Relaxed crystal structures

TlFe(PO4)2 (C2/m), relaxed in r2SCAN+U:
{"group": "C2/m", "cell": {"a": 7.99, "b": 5.319, "c": 6.782, "beta": 91.22}, "sites": [["Tl", "2a", 0, 0, 0], ["Fe", "2c", 0, 0, 0.5], ["P", "4i", 0.3496, 0, 0.2661], ["O", "4i", 0.2333, 0, 0.4385], ["O", "4i", 0.263, 0, 0.0617], ["O", "8j", 0.0373, 0.2612, 0.7234]]}

Fe5O4(PO4)2 (P-1), relaxed in r2SCAN+U:
{"group": "P-1", "cell": {"a": 4.917, "b": 5.11, "c": 8.762, "alpha": 89.94, "beta": 106.81, "gamma": 101.19}, "sites": [["Fe", "1a", 0, 0, 0], ["Fe", "2i", 0.4814, 0.7376, 0.0778], ["Fe", "2i", 0.5494, 0.2626, 0.2823], ["P", "2i", 0.148, 0.6764, 0.3475], ["O", "2i", 0.2913, 0.3552, 0.0608], ["O", "2i", 0.7183, 0.1066, 0.1234], ["O", "2i", 0.2681, 0.8713, 0.2293], ["O", "2i", 0.8113, 0.6162, 0.2766], ["O", "2i", 0.2694, 0.4252, 0.3542], ["O", "2i", 0.233, 0.8223, 0.5107]]}

TlFe3O6 (P312), relaxed in r2SCAN+U:
{"group": "P312", "cell": {"a": 5.094, "c": 6.568}, "sites": [["Fe", "1a", 0, 0, 0], ["Fe", "1c", "1/3", "2/3", 0], ["Fe", "1e", "2/3", "1/3", 0], ["Tl", "1d", "1/3", "2/3", 0.5], ["O", "6l", 0.3124, 0, 0.1523]]}

TlFe2O5 (P-1), relaxed in r2SCAN+U:
{"group": "P-1", "cell": {"a": 5.839, "b": 5.089, "c": 7.194, "alpha": 86.47, "beta": 107.56, "gamma": 67.04}, "sites": [["Fe", "1a", 0, 0, 0], ["Fe", "1b", 0, 0, 0.5], ["Fe", "2i", 0.7276, 0.6211, 0.7543], ["Tl", "2i", 0.6977, 0.6603, 0.2434], ["O", "2i", 0.8123, 0.3818, 0.0177], ["O", "2i", 0.6834, -0.0396, 0.8795], ["O", "2i", 1.0217, 0.8132, 0.2486], ["O", "2i", 0.8431, 0.7422, 0.5594], ["O", "2i", 0.6288, 0.3046, 0.3562]]}

TlFe2O5 (P-1), relaxed in r2SCAN+U:
{"group": "P-1", "cell": {"a": 6.068, "b": 5.089, "c": 7.194, "alpha": 93.54, "beta": 110.01, "gamma": 62.38}, "sites": [["Fe", "1a", 0, 0, 0], ["Fe", "1b", 0, 0, 0.5], ["Fe", "2i", 0.7276, 0.6512, 0.2544], ["Tl", "2i", 0.6977, 0.642, 0.7434], ["O", "2i", 0.8431, 0.4147, 0.0593], ["O", "2i", 0.6287, 0.0667, 0.856], ["O", "2i", 0.9782, 0.8349, 0.2514], ["O", "2i", 0.8125, 0.8057, 0.5177], ["O", "2i", 0.6834, 0.3561, 0.3796]]}
